Relaxed structures: Fm-3m HfC(100) on Pm-3m FeNi3(100)

5 cells of HfC(100) on 4 of FeNi3(100), with [031] along [010]; the film is strained by −4.3% and −4.3% in the plane and +1.3% along its normal. The learned potential PET-MAD placed the film on the substrate, for up to three pairs of terminations. DFT then relaxed up to 6 Å on each side of the interface, with the rest of the substrate held and the rest of the film rigid, and the same atoms of each slab alone.

The interface (25 C, 16 Fe, 25 Hf and 48 Ni atoms), relaxed in r2SCAN+rVV10:
114
Lattice="7.0092 0 0 0 7.0092 0 0 0 38.4" pbc="T T F"
Ni 1.752 0 7.268
Ni 5.257 0 7.268
Ni 0 1.752 7.268
Ni 3.505 1.752 7.268
Ni 1.752 3.505 7.268
Ni 5.257 3.505 7.268
Ni 0 5.257 7.268
Ni 3.505 5.257 7.268
Fe 0 0 9.02
Fe 3.505 0 9.02
Ni 1.752 1.752 9.02
Ni 5.257 1.752 9.02
Fe 0 3.505 9.02
Fe 3.505 3.505 9.02
Ni 1.752 5.257 9.02
Ni 5.257 5.257 9.02
Ni 1.752 0 10.773
Ni 5.257 0 10.773
Ni 0 1.752 10.773
Ni 3.505 1.752 10.773
Ni 1.752 3.505 10.773
Ni 5.257 3.505 10.773
Ni 0 5.257 10.773
Ni 3.505 5.257 10.773
Fe 0 0 12.525
Fe 3.505 0 12.525
Ni 1.752 1.752 12.525
Ni 5.257 1.752 12.525
Fe 0 3.505 12.525
Fe 3.505 3.505 12.525
Ni 1.752 5.257 12.525
Ni 5.257 5.257 12.525
Ni 1.752 0 14.277
Ni 5.257 0 14.277
Ni 0 1.752 14.277
Ni 3.505 1.752 14.277
Ni 1.752 3.505 14.277
Ni 5.257 3.505 14.277
Ni 0 5.257 14.277
Ni 3.505 5.257 14.277
Ni 5.224 1.742 16.013
Ni 1.785 1.762 16.013
Fe 3.506 3.517 16.032
Fe 6.995 3.531 16.019
Ni 1.768 5.256 16.034
Ni 5.241 5.257 16.033
Fe 0.015 6.982 16.02
Fe 3.503 6.996 16.031
Ni 0 1.753 17.603
Ni 3.504 1.752 17.817
Ni 5.202 3.52 17.761
Ni 1.77 3.552 17.768
Ni 0.001 5.256 17.805
Ni 1.809 6.993 17.762
Ni 5.238 6.96 17.764
Ni 3.504 5.256 17.907
Fe 7.004 0.073 19.37
Ni 1.663 1.725 19.382
Ni 5.345 1.777 19.377
Fe 0.004 3.432 19.376
Fe 3.73 0.094 19.718
Fe 3.288 3.405 19.716
Ni 5.289 5.075 19.717
Ni 1.718 5.443 19.726
C 0.005 1.745 20.815
C 4.15 0.347 21.775
Hf 2.085 1.027 21.827
Hf 4.937 2.462 21.826
C 2.873 3.142 21.775
Hf 0.747 3.85 21.837
C 5.626 4.582 21.756
C 1.398 5.916 21.763
Hf 6.278 6.646 21.835
Hf 3.512 5.249 21.913
C 2.089 1.048 24.102
C 4.934 2.441 24.101
C 0.707 3.828 24.101
C 3.512 5.249 24.147
C 6.316 6.669 24.1
Hf 4.212 0.348 24.166
Hf 2.811 3.14 24.166
Hf 5.62 4.544 24.162
Hf 1.403 5.954 24.161
Hf 0.007 1.744 24.294
C 4.213 0.342 26.503
Hf 2.11 1.043 26.503
C 0.007 1.744 26.503
Hf 4.914 2.445 26.503
C 2.811 3.146 26.503
Hf 0.708 3.847 26.503
C 5.614 4.548 26.503
Hf 3.512 5.249 26.503
C 1.409 5.95 26.503
Hf 6.315 6.651 26.503
Hf 4.213 0.342 28.809
Hf 0.007 1.744 28.809
Hf 2.811 3.146 28.809
Hf 5.615 4.548 28.809
Hf 1.409 5.949 28.809
C 2.11 1.042 28.879
C 4.913 2.443 28.879
C 0.708 3.845 28.879
C 3.511 5.247 28.879
C 6.315 6.649 28.879
Hf 2.11 1.042 31.108
Hf 4.914 2.444 31.108
Hf 0.708 3.846 31.108
Hf 3.512 5.247 31.108
Hf 6.315 6.649 31.108
C 4.213 0.341 31.212
C 0.007 1.742 31.212
C 2.811 3.144 31.212
C 5.615 4.546 31.212
C 1.409 5.948 31.212

The strained slab of Fm-3m HfC(100) alone (25 C and 25 Hf atoms), relaxed in r2SCAN+rVV10:
50
Lattice="7.0092 0 0 0 7.0092 0 0 0 23.04" pbc="T T F"
C 4.217 0.344 6.83
C 0.011 1.746 6.83
C 2.815 3.148 6.83
C 5.619 4.55 6.83
C 1.413 5.952 6.83
Hf 2.114 1.045 6.879
Hf 4.918 2.447 6.879
Hf 0.712 3.849 6.879
Hf 3.516 5.251 6.879
Hf 6.32 6.653 6.879
Hf 4.217 0.344 9.18
C 2.114 1.045 9.16
Hf 0.012 1.746 9.18
C 4.918 2.447 9.16
Hf 2.815 3.148 9.18
C 0.713 3.849 9.16
Hf 5.619 4.55 9.18
C 3.516 5.251 9.16
Hf 1.413 5.952 9.18
C 6.32 6.653 9.16
C 4.217 0.344 11.519
Hf 2.114 1.045 11.519
C 0.012 1.746 11.519
Hf 4.918 2.447 11.519
C 2.815 3.148 11.519
Hf 0.713 3.849 11.519
C 5.619 4.55 11.519
Hf 3.516 5.251 11.519
C 1.413 5.952 11.519
Hf 6.32 6.653 11.519
Hf 4.218 0.344 13.825
Hf 0.012 1.746 13.825
Hf 2.816 3.148 13.825
Hf 5.619 4.55 13.825
Hf 1.414 5.952 13.825
C 2.114 1.044 13.895
C 4.918 2.446 13.895
C 0.712 3.847 13.895
C 3.516 5.249 13.895
C 6.32 6.651 13.895
Hf 2.114 1.044 16.124
Hf 4.918 2.446 16.124
Hf 0.713 3.848 16.124
Hf 3.516 5.25 16.124
Hf 6.32 6.652 16.124
C 4.218 0.343 16.229
C 0.012 1.744 16.229
C 2.816 3.146 16.229
C 5.619 4.548 16.229
C 1.414 5.95 16.229

The interface (25 C, 16 Fe, 25 Hf and 48 Ni atoms), relaxed in r2SCAN+rVV10:
114
Lattice="7.0092 0 0 0 7.0092 0 0 0 38.4" pbc="T T F"
Fe 0 0 7.262
Fe 3.505 0 7.262
Ni 1.752 1.752 7.262
Ni 5.257 1.752 7.262
Fe 0 3.505 7.262
Fe 3.505 3.505 7.262
Ni 1.752 5.257 7.262
Ni 5.257 5.257 7.262
Ni 1.752 0 9.014
Ni 5.257 0 9.014
Ni 0 1.752 9.014
Ni 3.505 1.752 9.014
Ni 1.752 3.505 9.014
Ni 5.257 3.505 9.014
Ni 0 5.257 9.014
Ni 3.505 5.257 9.014
Fe 0 0 10.767
Fe 3.505 0 10.767
Ni 1.752 1.752 10.767
Ni 5.257 1.752 10.767
Fe 0 3.505 10.767
Fe 3.505 3.505 10.767
Ni 1.752 5.257 10.767
Ni 5.257 5.257 10.767
Ni 1.752 0 12.519
Ni 5.257 0 12.519
Ni 0 1.752 12.519
Ni 3.505 1.752 12.519
Ni 1.752 3.505 12.519
Ni 5.257 3.505 12.519
Ni 0 5.257 12.519
Ni 3.505 5.257 12.519
Fe 0 0 14.271
Fe 3.505 0 14.271
Ni 1.752 1.752 14.271
Ni 5.257 1.752 14.271
Fe 0 3.505 14.271
Fe 3.505 3.505 14.271
Ni 1.752 5.257 14.271
Ni 5.257 5.257 14.271
Ni 1.743 0.011 16.024
Ni 5.253 0.019 16.006
Ni 3.493 1.744 16.024
Ni 0.01 1.761 16.024
Ni 1.76 3.494 16.024
Ni 5.26 3.485 16.006
Ni 0.019 5.26 16.006
Ni 3.484 5.253 16.006
Ni 5.256 5.256 17.612
Fe 3.439 0.024 17.789
Fe 0.023 0.064 17.788
Ni 5.255 1.753 17.788
Fe 3.479 3.441 17.79
Fe 0.062 3.481 17.79
Ni 1.751 5.257 17.788
Ni 1.751 1.753 17.918
Ni 5.257 3.582 19.366
Ni 3.579 5.255 19.364
Ni 6.93 5.26 19.363
Ni 5.253 6.933 19.362
Ni 3.578 1.584 19.717
Ni 6.929 1.919 19.715
Ni 1.916 3.582 19.717
Ni 1.582 6.934 19.715
C 5.251 5.257 20.604
Hf 5.979 0.347 21.74
C 3.855 1.095 21.717
C 6.642 2.409 21.716
Hf 4.518 3.158 21.741
C 2.401 3.863 21.717
Hf 0.338 4.526 21.74
Hf 3.149 5.987 21.74
C 1.087 6.651 21.716
Hf 1.744 1.752 21.811
C 5.946 0.329 24.029
C 4.55 3.176 24.029
C 0.32 4.559 24.029
C 3.167 5.955 24.029
Hf 3.851 1.049 24.074
C 1.743 1.752 24.076
Hf 6.645 2.456 24.075
Hf 2.447 3.86 24.074
Hf 1.04 6.654 24.074
Hf 5.248 5.257 24.218
Hf 5.949 0.351 26.425
C 3.846 1.052 26.425
Hf 1.743 1.752 26.425
C 6.65 2.453 26.425
Hf 4.547 3.154 26.425
C 2.444 3.855 26.425
Hf 0.342 4.556 26.425
C 5.248 5.257 26.425
Hf 3.145 5.958 26.425
C 1.043 6.659 26.425
Hf 3.847 1.051 28.73
Hf 6.65 2.453 28.73
Hf 2.445 3.855 28.73
Hf 5.248 5.257 28.73
Hf 1.043 6.659 28.73
C 5.949 0.349 28.8
C 1.743 1.751 28.8
C 4.547 3.153 28.8
C 0.341 4.554 28.8
C 3.145 5.956 28.8
Hf 5.949 0.349 31.029
Hf 1.743 1.751 31.029
Hf 4.547 3.153 31.029
Hf 0.342 4.555 31.029
Hf 3.145 5.957 31.029
C 3.847 1.05 31.134
C 6.65 2.451 31.134
C 2.445 3.853 31.134
C 5.248 5.255 31.134
C 1.043 6.657 31.134
